Relaxed structures: GaAlBi2

One point defect at a time was put into GaAlBi2: Ga vacancy; Bi vacancy (next to 3 Al and 1 Ga); H interstitial. The perfect cell has 28 atoms. Its lattice was held, and the atoms relaxed.

A neutral Ga vacancy in GaAlBi2 (R3m), 28-atom cell, relaxed in r2SCAN:
{"group": "R3", "cell": {"a": 11.906, "c": 22.023}, "sites": [["Al", "3a", 0, 0, 0.5013], ["Al", "9b", 0.0466, 0.809, 0.1635], ["Al", "9b", 0.1473, 0.4367, 0.5015], ["Bi", "3a", 0, 0, 0.3753], ["Bi", "3a", 0, 0, 0.8876], ["Bi", "9b", 0.0406, 0.8318, 0.0369], ["Bi", "9b", 0.0493, 0.8089, 0.5413], ["Bi", "9b", 0.1426, 0.4295, 0.8756], ["Bi", "9b", 0.1433, 0.4285, 0.3743], ["Ga", "9b", 0.0495, 0.8027, 0.6676], ["Ga", "9b", 0.1457, 0.4212, 0.0022]]}

A neutral Ga vacancy in GaAlBi2 (R3m), 28-atom cell, relaxed in PBEsol:
{"group": "R3", "cell": {"a": 11.87, "c": 21.955}, "sites": [["Al", "3a", 0, 0, 0.5011], ["Al", "9b", 0.0461, 0.8091, 0.1628], ["Al", "9b", 0.1493, 0.4398, 0.5016], ["Bi", "3a", 0, 0, 0.3748], ["Bi", "3a", 0, 0, 0.8927], ["Bi", "9b", 0.0388, 0.8375, 0.0358], ["Bi", "9b", 0.0499, 0.8084, 0.5409], ["Bi", "9b", 0.1421, 0.4292, 0.8759], ["Bi", "9b", 0.1441, 0.4288, 0.3741], ["Ga", "9b", 0.0505, 0.8017, 0.6674], ["Ga", "9b", 0.1455, 0.4191, 0.0028]]}

A neutral Bi vacancy (next to 3 Al and 1 Ga) in GaAlBi2 (R3m), 28-atom cell, relaxed in r2SCAN:
27
Lattice="-4.5001 -5.1963 -7.3409 -6.7501 1.2991 7.3409 -2.25 6.4953 -7.3409" pbc="T T T"
Bi -9.132 2.661 -10.12
Bi -4.638 2.651 -10.104
Ga -6.845 -1.225 -7.46
Ga -9.131 2.636 -7.357
Ga -4.503 2.636 -7.326
Bi -11.422 1.36 -6.463
Bi -6.844 1.377 -6.465
Bi -4.627 -2.542 -6.427
Bi -4.648 5.269 -6.427
Al -9.18 -2.534 -3.679
Al -11.453 1.317 -3.658
Al -6.753 1.297 -3.668
Al -9.147 5.297 -3.706
Al -4.621 -2.421 -3.628
Al -4.5 5.194 -3.621
Bi -4.32 0.236 -2.875
Bi -2.345 3.612 -2.882
Bi -9.111 0.097 -2.777
Bi -6.878 3.965 -2.801
Ga -4.63 0.069 -0.119
Ga -0.177 0.077 -0.134
Ga -9.156 0.17 0.004
Ga -6.936 3.912 -0.015
Bi -6.904 -1.22 0.852
Bi -4.616 2.674 0.874
Bi -9.11 2.674 1.22
Al -6.535 1.152 4.72

A neutral Bi vacancy (next to 3 Al and 1 Ga) in GaAlBi2 (R3m), 28-atom cell, relaxed in PBEsol:
27
Lattice="-4.4865 -5.1806 -7.3183 -6.7297 1.2951 7.3183 -2.2432 6.4757 -7.3183" pbc="T T T"
Bi -4.63 2.63 -10.059
Bi -9.11 2.65 -10.101
Ga -6.814 -1.225 -7.454
Ga -9.107 2.626 -7.339
Ga -4.469 2.617 -7.283
Bi -11.401 1.357 -6.455
Bi -6.822 1.368 -6.451
Bi -4.608 -2.532 -6.398
Bi -4.648 5.248 -6.4
Al -9.169 -2.518 -3.669
Al -11.429 1.294 -3.65
Al -6.696 1.292 -3.657
Al -9.135 5.285 -3.705
Al -4.605 -2.393 -3.597
Al -4.466 5.158 -3.597
Bi -4.22 0.279 -2.897
Bi -2.329 3.516 -2.899
Bi -9.068 0.112 -2.764
Bi -6.865 3.962 -2.789
Ga -4.618 0.074 -0.144
Ga -0.195 0.076 -0.131
Ga -9.134 0.193 0.017
Ga -6.932 3.889 -0.006
Bi -6.885 -1.211 0.832
Bi -4.6 2.67 0.862
Bi -9.079 2.666 1.304
Al -6.591 1.187 4.678

A neutral H interstitial in GaAlBi2 (R3m), 28-atom cell, relaxed in r2SCAN:
29
Lattice="-4.5001 -5.1963 -7.3409 -6.7501 1.2991 7.3409 -2.25 6.4953 -7.3409" pbc="T T T"
Bi -6.768 -1.276 -10.076
Bi -9.065 2.643 -10.132
Bi -4.533 2.625 -10.112
Ga -4.506 2.484 -7.379
Ga -9.017 2.618 -7.392
Ga -6.791 -1.274 -7.339
Bi -6.797 1.323 -6.45
Bi -4.559 -2.56 -6.411
Bi -11.248 1.34 -6.437
Bi -4.102 4.965 -6.281
Al -9.077 -2.562 -3.688
Al -4.544 -2.585 -3.662
Al -11.29 1.33 -3.68
Al -6.82 1.329 -3.705
Al -2.303 1.341 -3.677
Al -9.042 5.23 -3.682
Al -4.532 5.213 -3.574
Bi -9.051 0.025 -2.766
Bi -4.57 0.037 -2.833
Bi -6.809 3.916 -2.77
Ga -4.832 0.192 -0.125
Ga -11.178 -3.809 -0.039
Ga -9.066 -0.004 -0.02
Ga -6.818 3.96 -0.023
H -3.449 -0.611 0.421
Bi -6.854 -1.309 0.905
Bi -8.997 2.574 0.909
Bi -4.575 2.698 0.904
Bi -6.812 1.325 4.569

A neutral H interstitial in GaAlBi2 (R3m), 28-atom cell, relaxed in PBEsol:
29
Lattice="-4.4865 -5.1806 -7.3183 -6.7297 1.2951 7.3183 -2.2432 6.4757 -7.3183" pbc="T T T"
Bi -9.043 2.641 -10.102
Bi -4.518 2.618 -10.081
Bi -6.75 -1.267 -10.046
Ga -4.493 2.47 -7.358
Ga -8.989 2.606 -7.372
Ga -6.769 -1.271 -7.317
Bi -4.543 -2.547 -6.391
Bi -11.213 1.336 -6.419
Bi -6.778 1.315 -6.43
Bi -4.073 4.941 -6.256
Al -9.056 -2.551 -3.677
Al -11.257 1.327 -3.672
Al -6.801 1.322 -3.693
Al -2.299 1.342 -3.668
Al -9.014 5.216 -3.671
Al -4.53 -2.579 -3.65
Al -4.525 5.201 -3.559
Bi -9.027 0.026 -2.756
Bi -4.555 0.035 -2.824
Bi -6.792 3.901 -2.759
Ga -4.823 0.193 -0.124
Ga -11.141 -3.791 -0.041
Ga -9.036 -0.002 -0.021
Ga -6.8 3.949 -0.024
H -3.423 -0.619 0.424
Bi -6.835 -1.311 0.903
Bi -8.968 2.566 0.906
Bi -4.56 2.693 0.9
Bi -6.796 1.323 4.554
